Relaxed structures from a DFT study of interstitial K at the extrinsic stacking fault on (111) in Si (Fd-3m)

They can include metastable forms, forms that only their symmetry keeps from distorting, and reference structures, such as a clean host or a free molecule. Many lattices were held, and may come from another functional. Learned potentials proposed many of the starting structures, and made any amorphous part.

A periodic cell with the fault and a point defect at one site (1 K and 240 Si atoms, charge +1), relaxed in r2SCAN:
241
Lattice="11.54 -6.6626 0 0 13.3252 0 0 0 31.4439" pbc="T T T"
Si 5.771 -3.332 2.331
Si 9.618 -3.331 2.331
Si 0.002 0 2.331
Si 3.848 0 2.333
Si 7.694 0 2.331
Si 1.926 3.332 2.329
Si 5.769 3.332 2.329
Si 9.617 3.332 2.331
Si 0.001 6.662 2.333
Si 3.848 6.66 2.329
Si 7.694 6.663 2.333
Si 1.924 9.994 2.331
Si 7.695 -4.441 3.112
Si 1.924 -1.111 3.112
Si 5.771 -1.111 3.112
Si 9.617 -1.11 3.113
Si 0.004 2.222 3.107
Si 3.848 2.222 3.114
Si 7.692 2.222 3.107
Si 1.925 5.552 3.114
Si 5.771 5.552 3.114
Si 9.618 5.552 3.112
Si 0.001 8.884 3.112
Si 3.848 8.881 3.107
Si 7.696 -4.441 5.466
Si 5.771 -1.113 5.466
Si 9.616 -1.11 5.466
Si 0.006 2.223 5.458
Si 3.848 2.221 5.468
Si 7.689 2.223 5.458
Si 1.925 5.552 5.468
Si 5.771 5.551 5.468
Si 9.62 5.553 5.466
Si -0.001 8.884 5.466
Si 3.848 8.877 5.458
Si 1.924 12.212 5.466
Si 9.626 -5.548 6.237
Si 7.695 -2.221 6.249
Si 1.925 1.109 6.246
Si 5.771 1.109 6.245
Si 9.61 1.115 6.237
Si 0 4.442 6.246
Si 7.696 4.442 6.246
Si 1.924 7.773 6.245
Si 5.772 7.773 6.245
Si 0.001 11.104 6.249
Si 3.848 11.095 6.237
Si 3.848 4.442 6.254
Si 9.634 -5.544 8.586
Si 7.695 -2.222 8.603
Si 11.536 -2.221 8.599
Si 1.923 1.105 8.599
Si 5.773 1.105 8.599
Si 9.602 1.119 8.586
Si 3.848 4.441 8.61
Si 7.7 4.442 8.599
Si 1.921 7.776 8.599
Si 5.775 7.776 8.599
Si 0.001 11.104 8.603
Si 3.848 11.085 8.586
Si 5.774 -3.333 9.389
Si 9.617 -3.329 9.389
Si 0.003 -0.003 9.389
Si 3.848 -0.022 9.352
Si 7.693 -0.003 9.389
Si 11.523 0.01 9.352
Si 1.92 3.328 9.38
Si 5.776 3.328 9.38
Si 9.619 3.333 9.389
Si 3.848 6.667 9.38
Si 7.713 6.673 9.352
Si 1.922 9.992 9.389
Si 9.623 -3.32 11.743
Si 3.848 -0.118 11.693
Si 0.014 -0.004 11.743
Si 7.682 -0.004 11.743
Si 11.441 0.057 11.694
Si 1.893 3.311 11.729
Si 5.804 3.311 11.729
Si 9.614 3.343 11.743
Si 3.848 6.699 11.729
Si 7.796 6.72 11.694
Si 1.916 9.983 11.743
Si 5.78 9.983 11.743
Si 11.526 -4.452 12.545
Si 7.71 -4.421 12.544
Si 5.783 -1.135 12.544
Si 9.592 -1.109 12.544
Si 3.849 2.051 12.485
Si 7.711 2.211 12.545
Si 11.527 2.241 12.544
Si 1.78 5.635 12.484
Si 5.917 5.635 12.485
Si 9.645 5.554 12.544
Si 3.848 8.901 12.545
Si 1.914 12.19 12.544
K 3.848 4.44 13.732
Si 11.526 -4.452 14.92
Si 7.71 -4.421 14.919
Si 5.783 -1.135 14.919
Si 9.592 -1.109 14.919
Si 7.711 2.211 14.92
Si 11.527 2.242 14.919
Si 9.645 5.553 14.919
Si 3.848 8.901 14.92
Si 1.914 12.19 14.919
Si 3.849 2.051 14.979
Si 1.78 5.635 14.979
Si 5.917 5.635 14.979
Si 9.622 -3.32 15.721
Si 0.014 -0.003 15.721
Si 7.682 -0.004 15.721
Si 1.893 3.312 15.735
Si 5.804 3.312 15.735
Si 9.614 3.343 15.721
Si 3.848 6.699 15.735
Si 1.916 9.983 15.721
Si 5.78 9.983 15.721
Si 3.848 -0.118 15.769
Si 11.441 0.058 15.769
Si 7.796 6.72 15.769
Si 5.774 -3.332 18.073
Si 9.617 -3.329 18.073
Si 0.003 -0.002 18.073
Si 3.848 -0.022 18.108
Si 7.693 -0.002 18.073
Si 11.523 0.011 18.108
Si 1.92 3.328 18.081
Si 5.776 3.329 18.081
Si 9.619 3.334 18.074
Si 3.848 6.668 18.081
Si 7.714 6.673 18.108
Si 1.922 9.993 18.074
Si 9.634 -5.543 18.879
Si 7.695 -2.221 18.863
Si 11.536 -2.22 18.865
Si 1.924 1.105 18.865
Si 5.773 1.105 18.865
Si 9.602 1.119 18.879
Si 3.848 4.441 18.854
Si 7.7 4.443 18.865
Si 1.921 7.777 18.865
Si 5.776 7.777 18.865
Si 0.001 11.104 18.863
Si 3.848 11.086 18.879
Si 9.625 -5.548 21.247
Si 7.695 -2.221 21.236
Si 1.925 1.109 21.238
Si 5.771 1.109 21.237
Si 9.611 1.115 21.247
Si 0 4.443 21.238
Si 3.848 4.442 21.23
Si 7.696 4.443 21.238
Si 1.923 7.773 21.238
Si 5.773 7.773 21.238
Si 0.001 11.105 21.236
Si 3.848 11.097 21.247
Si 5.774 -3.333 22.026
Si 9.618 -3.328 22.027
Si 0.005 -0.001 22.027
Si 3.848 -0.003 22.022
Si 7.692 -0.001 22.026
Si 11.539 0.002 22.022
Si 1.925 3.332 22.019
Si 5.771 3.332 22.019
Si 9.618 3.335 22.027
Si 3.848 6.662 22.019
Si 7.697 6.664 22.022
Si 1.922 9.992 22.026
Si 5.773 -3.332 24.377
Si 9.618 -3.329 24.377
Si 0.003 -0.001 24.377
Si 3.848 -0.001 24.374
Si 7.693 -0.001 24.377
Si 1.925 3.332 24.371
Si 5.771 3.332 24.372
Si 9.618 3.333 24.377
Si 0 6.663 24.374
Si 3.848 6.662 24.372
Si 7.695 6.663 24.373
Si 1.923 9.993 24.377
Si 7.696 -4.442 25.156
Si 1.926 -1.111 25.156
Si 5.77 -1.111 25.156
Si 9.618 -1.109 25.156
Si 0.002 2.222 25.154
Si 3.848 2.221 25.152
Si 7.694 2.221 25.154
Si 1.924 5.552 25.152
Si 5.772 5.552 25.152
Si 9.618 5.554 25.156
Si 0 8.883 25.156
Si 3.848 8.883 25.154
Si 7.695 -4.442 27.508
Si 1.925 -1.111 27.508
Si 5.771 -1.111 27.508
Si 9.618 -1.11 27.508
Si 0.002 2.221 27.507
Si 3.848 2.221 27.506
Si 7.694 2.221 27.507
Si 1.924 5.552 27.506
Si 5.771 5.552 27.506
Si 9.618 5.553 27.508
Si 0.001 8.883 27.508
Si 3.848 8.883 27.507
Si 9.619 -5.552 28.289
Si 3.848 -2.222 28.289
Si 7.695 -2.221 28.288
Si 1.925 1.111 28.288
Si 5.771 1.111 28.288
Si 9.617 1.111 28.289
Si 0.002 4.442 28.288
Si 3.848 4.442 28.285
Si 7.694 4.442 28.288
Si 1.925 7.773 28.288
Si 5.771 7.773 28.288
Si 0.001 11.104 28.288
Si 9.618 -5.552 30.642
Si 3.848 -2.221 30.642
Si 7.694 -2.221 30.641
Si 1.925 1.111 30.641
Si 5.771 1.111 30.641
Si 9.618 1.111 30.642
Si 0.001 4.442 30.641
Si 3.848 4.442 30.637
Si 7.694 4.442 30.641
Si 1.924 7.773 30.641
Si 5.771 7.773 30.641
Si 0.001 11.104 30.641
Si 5.772 -3.331 31.422
Si 9.618 -3.331 31.422
Si 0.002 0 31.422
Si 3.848 0 31.423
Si 7.694 0 31.422
Si 1.926 3.332 31.42
Si 5.77 3.332 31.42
Si 9.618 3.332 31.422
Si 0.001 6.663 31.423
Si 3.848 6.661 31.42
Si 7.695 6.663 31.423
Si 1.924 9.994 31.422

A periodic cell with the fault and a point defect at one site (1 K and 240 Si atoms, charge +1), relaxed in r2SCAN:
241
Lattice="11.54 -6.6626 0 0 13.3252 0 0 0 31.4439" pbc="T T T"
Si 3.828 -0.012 0.014
Si 1.916 10.035 0.003
Si 10.336 7.341 1.881
Si 5.799 -3.349 2.339
Si 9.549 -3.215 2.318
K 1.202 -0.419 2.346
Si 7.806 0.057 2.322
Si 1.92 3.297 2.323
Si 5.776 3.305 2.333
Si 9.644 3.337 2.321
Si 3.864 6.575 2.325
Si 0.054 6.672 2.334
Si 7.623 6.656 2.323
Si 4.132 -0.04 2.377
Si 2.032 9.854 2.362
Si 7.705 -4.449 3.132
Si 11.445 -4.307 3.12
Si 9.669 -1.029 3.138
Si 3.862 2.181 3.144
Si 7.718 2.243 3.133
Si 1.941 5.519 3.134
Si 5.745 5.497 3.135
Si 9.527 5.539 3.131
Si 3.936 8.765 3.147
Si 0.034 8.889 3.144
Si 5.999 -1.143 3.16
Si 3.119 -1.802 3.632
Si 7.716 -4.45 5.489
Si 5.839 -1.126 5.515
Si 9.658 -1.117 5.491
Si 0.009 2.2 5.473
Si 3.887 2.211 5.493
Si 7.73 2.213 5.486
Si 1.958 5.531 5.487
Si 5.804 5.532 5.488
Si 9.652 5.557 5.483
Si 3.891 8.846 5.507
Si 0.033 8.861 5.494
Si 2.013 -1.156 5.59
Si 9.635 -5.559 6.28
Si 7.75 -2.238 6.297
Si 1.96 1.104 6.252
Si 5.811 1.1 6.279
Si 9.648 1.099 6.282
Si 0.037 4.423 6.272
Si 3.882 4.429 6.28
Si 7.734 4.429 6.273
Si 5.812 7.745 6.29
Si 1.957 7.75 6.279
Si 0.035 11.082 6.26
Si 3.94 -2.269 6.353
Si 9.646 -5.564 8.635
Si 7.738 -2.237 8.649
Si 1.949 1.095 8.616
Si 5.803 1.099 8.633
Si 9.648 1.1 8.635
Si 0.034 4.425 8.629
Si 3.879 4.427 8.633
Si 7.729 4.429 8.63
Si 1.955 7.757 8.633
Si 5.808 7.753 8.643
Si 0.034 11.095 8.621
Si 3.914 -2.253 8.699
Si 9.657 -3.346 9.424
Si 0.03 -0.013 9.409
Si 3.878 -0.011 9.412
Si 7.726 -0.011 9.418
Si 1.956 3.315 9.411
Si 5.804 3.32 9.413
Si 9.652 3.32 9.413
Si 0.03 6.648 9.413
Si 3.878 6.648 9.417
Si 7.728 6.645 9.422
Si 1.956 9.978 9.415
Si 5.831 -3.361 9.451
Si 5.809 -3.349 11.792
Si 9.647 -3.344 11.775
Si 0.026 -0.01 11.763
Si 3.87 -0.006 11.766
Si 7.719 -0.009 11.769
Si 1.949 3.319 11.764
Si 5.797 3.323 11.766
Si 9.644 3.322 11.766
Si 0.024 6.65 11.765
Si 3.872 6.651 11.768
Si 7.722 6.651 11.773
Si 1.946 9.982 11.767
Si 1.948 -1.12 12.55
Si 7.729 -4.458 12.569
Si 5.794 -1.119 12.552
Si 9.641 -1.121 12.554
Si 0.029 2.209 12.555
Si 3.873 2.214 12.552
Si 7.719 2.213 12.551
Si 1.947 5.541 12.551
Si 5.795 5.543 12.554
Si 9.644 5.541 12.554
Si 0.024 8.871 12.552
Si 3.871 8.873 12.553
Si 7.714 -4.45 14.937
Si 1.939 -1.116 14.923
Si 5.785 -1.115 14.925
Si 9.632 -1.117 14.927
Si 0.018 2.214 14.927
Si 3.863 2.218 14.924
Si 7.709 2.216 14.924
Si 1.938 5.546 14.924
Si 5.786 5.547 14.926
Si 9.634 5.546 14.926
Si 0.014 8.876 14.924
Si 3.861 8.878 14.926
Si 5.785 -3.336 15.709
Si 9.635 -3.336 15.715
Si 0.015 -0.006 15.711
Si 3.86 -0.003 15.707
Si 7.707 -0.004 15.709
Si 1.939 3.327 15.711
Si 5.785 3.327 15.71
Si 9.631 3.325 15.71
Si 0.014 6.657 15.71
Si 3.86 6.657 15.709
Si 7.709 6.654 15.714
Si 1.935 9.988 15.707
Si 5.775 -3.331 18.059
Si 9.625 -3.332 18.063
Si 0.006 -0.001 18.061
Si 3.851 0.002 18.057
Si 7.699 0 18.059
Si 1.93 3.331 18.061
Si 5.776 3.33 18.059
Si 9.622 3.33 18.06
Si 0.006 6.662 18.06
Si 3.852 6.662 18.059
Si 7.7 6.66 18.063
Si 1.927 9.993 18.057
Si 9.622 -5.553 18.846
Si 3.847 -2.219 18.836
Si 7.699 -2.221 18.843
Si 1.927 1.111 18.845
Si 5.774 1.11 18.844
Si 9.621 1.109 18.844
Si 0.007 4.443 18.846
Si 3.852 4.442 18.844
Si 7.697 4.439 18.846
Si 1.928 7.774 18.844
Si 5.774 7.772 18.842
Si 0.003 11.104 18.845
Si 9.612 -5.547 21.218
Si 3.833 -2.211 21.205
Si 7.687 -2.215 21.215
Si 11.536 -2.213 21.218
Si 1.916 1.118 21.217
Si 5.763 1.115 21.217
Si 9.611 1.115 21.216
Si 3.842 4.448 21.216
Si 7.685 4.444 21.217
Si 11.532 4.447 21.217
Si 1.917 7.779 21.217
Si 5.763 7.778 21.214
Si 11.534 -6.657 22.004
Si 5.753 -3.319 21.982
Si 9.612 -3.324 22.001
Si 3.837 0.007 22.001
Si 7.686 0.006 22.002
Si 11.534 0.008 22.005
Si 1.918 3.34 22.002
Si 5.761 3.336 22.005
Si 9.608 3.335 22.001
Si 3.84 6.669 22.002
Si 7.686 6.667 22
Si 1.915 10.001 22.001
Si 5.735 -3.309 24.327
Si 11.526 -6.653 24.357
Si 9.602 -3.319 24.352
Si 3.828 0.013 24.353
Si 7.677 0.011 24.354
Si 11.525 0.014 24.358
Si 1.909 3.347 24.354
Si 5.752 3.339 24.359
Si 9.598 3.339 24.353
Si 3.83 6.674 24.354
Si 7.675 6.672 24.351
Si 1.905 10.006 24.353
Si 7.653 -4.416 25.09
Si 11.53 -4.429 25.134
Si 1.907 -1.099 25.141
Si 5.75 -1.096 25.131
Si 9.601 -1.098 25.135
Si 3.825 2.231 25.142
Si 7.674 2.23 25.14
Si 11.522 2.237 25.139
Si 1.907 5.567 25.141
Si 5.752 5.563 25.135
Si 9.6 5.559 25.132
Si 3.826 8.897 25.132
Si 7.621 -4.397 27.426
Si 11.519 -4.423 27.489
Si 1.904 -1.099 27.498
Si 5.741 -1.088 27.485
Si 9.595 -1.094 27.489
Si 3.816 2.235 27.499
Si 7.668 2.233 27.496
Si 11.515 2.244 27.496
Si 1.901 5.573 27.497
Si 5.746 5.566 27.489
Si 9.59 5.567 27.486
Si 3.817 8.9 27.487
Si 9.536 -5.502 28.154
Si 3.828 -2.207 28.278
Si 7.662 -2.195 28.261
Si 11.518 -2.203 28.274
Si 1.897 1.115 28.295
Si 5.74 1.126 28.282
Si 9.597 1.127 28.273
Si 3.822 4.457 28.275
Si 7.669 4.456 28.273
Si 11.52 4.466 28.29
Si 1.897 7.797 28.282
Si 5.737 7.79 28.264
Si 9.452 -5.453 30.474
Si 3.84 -2.213 30.635
Si 7.655 -2.18 30.617
Si 11.517 -2.197 30.628
Si 5.731 1.134 30.641
Si 9.595 1.126 30.625
Si 3.822 4.46 30.628
Si 7.665 4.455 30.627
Si 1.888 7.807 30.641
Si 5.721 7.788 30.62
Si 1.874 1.126 30.664
Si 11.499 4.481 30.657
Si 11.335 6.776 31.228
Si 5.761 -3.323 31.425
Si 9.573 -3.28 31.396
Si 7.67 0.032 31.417
Si 11.519 0.02 31.425
Si 9.589 3.343 31.415
Si 1.9 3.352 31.417
Si 5.743 3.35 31.425
Si 3.809 6.678 31.419
Si 7.637 6.679 31.398

A periodic cell with the fault and a point defect at one site (1 K and 240 Si atoms, charge +1), relaxed in r2SCAN:
241
Lattice="11.54 -6.6626 0 0 13.3252 0 0 0 31.4439" pbc="T T T"
Si 5.771 -3.331 2.337
Si 9.619 -3.332 2.338
Si 0.002 0.001 2.337
Si 3.846 0.001 2.337
Si 7.694 0 2.337
Si 1.924 3.331 2.337
Si 5.769 3.331 2.338
Si 9.617 3.332 2.337
Si 0.001 6.663 2.337
Si 3.847 6.663 2.337
Si 7.694 6.663 2.337
Si 1.924 9.996 2.338
Si 7.695 -4.441 3.115
Si 1.924 -1.109 3.119
Si 5.77 -1.11 3.115
Si 9.618 -1.111 3.115
Si 0.002 2.221 3.119
Si 3.846 2.221 3.119
Si 7.693 2.221 3.115
Si 1.924 5.552 3.115
Si 5.77 5.552 3.115
Si 9.618 5.553 3.115
Si 0.001 8.885 3.115
Si 3.847 8.885 3.115
Si 7.695 -4.441 5.466
Si 1.924 -1.109 5.472
Si 5.769 -1.109 5.466
Si 9.618 -1.111 5.466
Si 0.002 2.221 5.472
Si 3.846 2.221 5.472
Si 7.693 2.222 5.466
Si 1.924 5.551 5.466
Si 5.77 5.551 5.466
Si 9.619 5.554 5.466
Si 0.001 8.885 5.466
Si 3.847 8.885 5.466
Si 9.618 -5.552 6.249
Si 3.848 -2.22 6.249
Si 7.692 -2.219 6.243
Si 5.771 1.111 6.249
Si 9.617 1.111 6.24
Si 0.001 4.442 6.249
Si 3.847 4.442 6.249
Si 7.696 4.443 6.243
Si 1.924 7.771 6.243
Si 5.771 7.773 6.24
Si 0.001 11.105 6.249
Si 1.924 1.111 6.257
Si 9.616 -5.551 8.601
Si 3.847 -2.222 8.601
Si 7.69 -2.218 8.593
Si 1.924 1.111 8.612
Si 5.772 1.111 8.601
Si 9.617 1.111 8.588
Si -0.001 4.443 8.601
Si 3.849 4.443 8.601
Si 7.698 4.444 8.593
Si 1.924 7.769 8.593
Si 5.771 7.773 8.588
Si 0.001 11.103 8.601
Si 9.61 -3.327 9.372
Si 3.851 -0.002 9.386
Si 7.699 0.002 9.374
Si 11.537 0.003 9.373
Si 1.924 3.336 9.386
Si 5.778 3.336 9.372
Si 9.617 3.327 9.374
Si 3.851 6.666 9.373
Si 7.69 6.665 9.374
Si 11.537 6.661 9.386
Si 1.924 9.986 9.372
Si 5.771 9.99 9.374
Si 9.603 -3.323 11.719
Si 3.855 -0.004 11.74
Si 7.706 0.003 11.723
Si 11.532 0.009 11.723
Si 1.924 3.341 11.74
Si 5.784 3.339 11.719
Si 9.613 3.319 11.723
Si 3.856 6.672 11.723
Si 7.681 6.665 11.723
Si 11.533 6.658 11.74
Si 1.924 9.978 11.719
Si 5.774 9.982 11.723
Si 11.523 -4.431 12.491
Si 5.793 -1.123 12.493
Si 9.621 -1.109 12.525
Si 3.865 2.231 12.491
Si 7.693 2.217 12.525
Si 11.538 2.224 12.525
Si 9.595 5.54 12.492
Si 1.924 5.578 12.492
Si 5.767 5.554 12.525
Si 3.85 8.886 12.525
Si 7.695 8.88 12.525
Si 1.924 12.195 12.491
Si 11.464 -4.396 14.846
Si 3.925 2.266 14.846
Si 1.924 12.126 14.847
Si 5.907 -1.19 14.854
Si 9.632 -1.101 14.901
Si 7.695 2.204 14.901
Si 11.526 2.229 14.901
Si 9.481 5.473 14.854
Si 5.757 5.561 14.901
Si 1.924 5.712 14.853
Si 3.863 8.892 14.901
Si 7.694 8.867 14.901
Si 4.036 -0.109 15.632
Si 1.924 3.551 15.632
Si 11.353 6.553 15.632
Si 9.583 -3.311 15.706
Si 7.73 0.002 15.712
Si 11.52 0.031 15.712
Si 9.601 3.299 15.712
Si 5.805 3.352 15.706
Si 3.867 6.693 15.712
Si 7.658 6.665 15.712
Si 1.924 9.954 15.706
Si 5.787 9.961 15.712
K 1.925 1.113 16.496
Si 5.789 -3.342 18.065
Si 9.623 -3.334 18.063
Si 3.932 -0.049 18.128
Si 7.713 -0.01 18.065
Si 5.766 3.328 18.063
Si 9.599 3.32 18.065
Si 1.924 3.431 18.128
Si 11.456 6.614 18.128
Si 0 6.684 18.065
Si 3.848 6.684 18.065
Si 7.676 6.653 18.065
Si 1.924 10 18.064
Si 7.702 -2.226 18.86
Si 11.517 -2.185 18.881
Si 5.813 1.113 18.88
Si 9.617 1.111 18.861
Si 7.686 4.437 18.86
Si 11.522 4.403 18.88
Si 3.871 4.477 18.881
Si 1.924 7.782 18.86
Si 5.771 7.773 18.861
Si 9.575 7.776 18.88
Si 3.866 11.066 18.88
Si 1.923 1.11 19.086
Si 7.693 -2.22 21.235
Si 9.618 1.111 21.236
Si 7.696 4.443 21.235
Si 1.924 7.771 21.235
Si 5.771 7.773 21.236
Si 9.607 -5.547 21.252
Si 11.531 -2.214 21.252
Si 5.782 1.115 21.252
Si 3.857 4.449 21.252
Si 0 11.093 21.252
Si 3.849 11.093 21.252
Si 1.924 1.11 21.398
Si 5.776 -3.335 22.032
Si 9.611 -3.327 22.036
Si 7.7 -0.002 22.032
Si 5.778 3.335 22.036
Si 9.613 3.328 22.032
Si 0.001 6.669 22.032
Si 3.848 6.669 22.032
Si 7.689 6.66 22.032
Si 1.924 9.986 22.036
Si 3.876 -0.016 22.058
Si 1.924 3.364 22.058
Si 11.513 6.647 22.058
Si 5.774 -3.333 24.384
Si 9.615 -3.33 24.386
Si 3.859 -0.007 24.403
Si 7.697 -0.002 24.384
Si 1.924 3.345 24.403
Si 5.773 3.333 24.386
Si 9.614 3.33 24.384
Si 0.001 6.666 24.384
Si 3.848 6.666 24.384
Si 7.691 6.661 24.384
Si 11.529 6.656 24.404
Si 1.924 9.992 24.386
Si 11.539 -4.44 25.165
Si 5.781 -1.116 25.174
Si 9.62 -1.109 25.165
Si 3.85 2.222 25.165
Si 7.694 2.219 25.165
Si 9.607 5.546 25.175
Si 1.924 5.564 25.174
Si 5.769 5.553 25.165
Si -0.001 8.885 25.165
Si 3.849 8.885 25.165
Si 7.694 8.881 25.165
Si 1.924 12.212 25.165
Si 7.694 -4.443 27.518
Si 1.924 -1.111 27.517
Si 5.776 -1.113 27.524
Si 9.618 -1.11 27.517
Si 0 2.222 27.517
Si 3.848 2.222 27.517
Si 7.694 2.22 27.518
Si 9.613 5.55 27.524
Si 1.924 5.558 27.524
Si 5.77 5.553 27.518
Si 0 8.884 27.518
Si 3.848 8.885 27.518
Si 9.617 -5.553 28.298
Si 3.848 -2.221 28.298
Si 7.698 -2.223 28.301
Si 1.924 1.111 28.295
Si 5.771 1.11 28.298
Si 9.618 1.111 28.298
Si 0.001 4.443 28.298
Si 3.847 4.443 28.298
Si 7.69 4.44 28.301
Si 1.924 7.778 28.301
Si 5.771 7.773 28.298
Si 0 11.105 28.298
Si 9.618 -5.552 30.65
Si 3.848 -2.22 30.65
Si 1.924 1.111 30.647
Si 5.771 1.11 30.65
Si 9.617 1.111 30.65
Si 0.001 4.442 30.65
Si 3.847 4.442 30.65
Si 5.771 7.773 30.65
Si 0 11.105 30.65
Si 7.696 -2.222 30.652
Si 7.692 4.441 30.652
Si 1.924 7.776 30.652
Si 5.771 -3.331 31.429
Si 9.619 -3.332 31.431
Si 0.001 0.001 31.429
Si 3.847 0.001 31.429
Si 7.694 0 31.429
Si 1.924 3.331 31.429
Si 5.769 3.331 31.431
Si 9.617 3.332 31.429
Si 0.001 6.663 31.429
Si 3.847 6.663 31.429
Si 7.694 6.663 31.429
Si 1.924 9.996 31.431
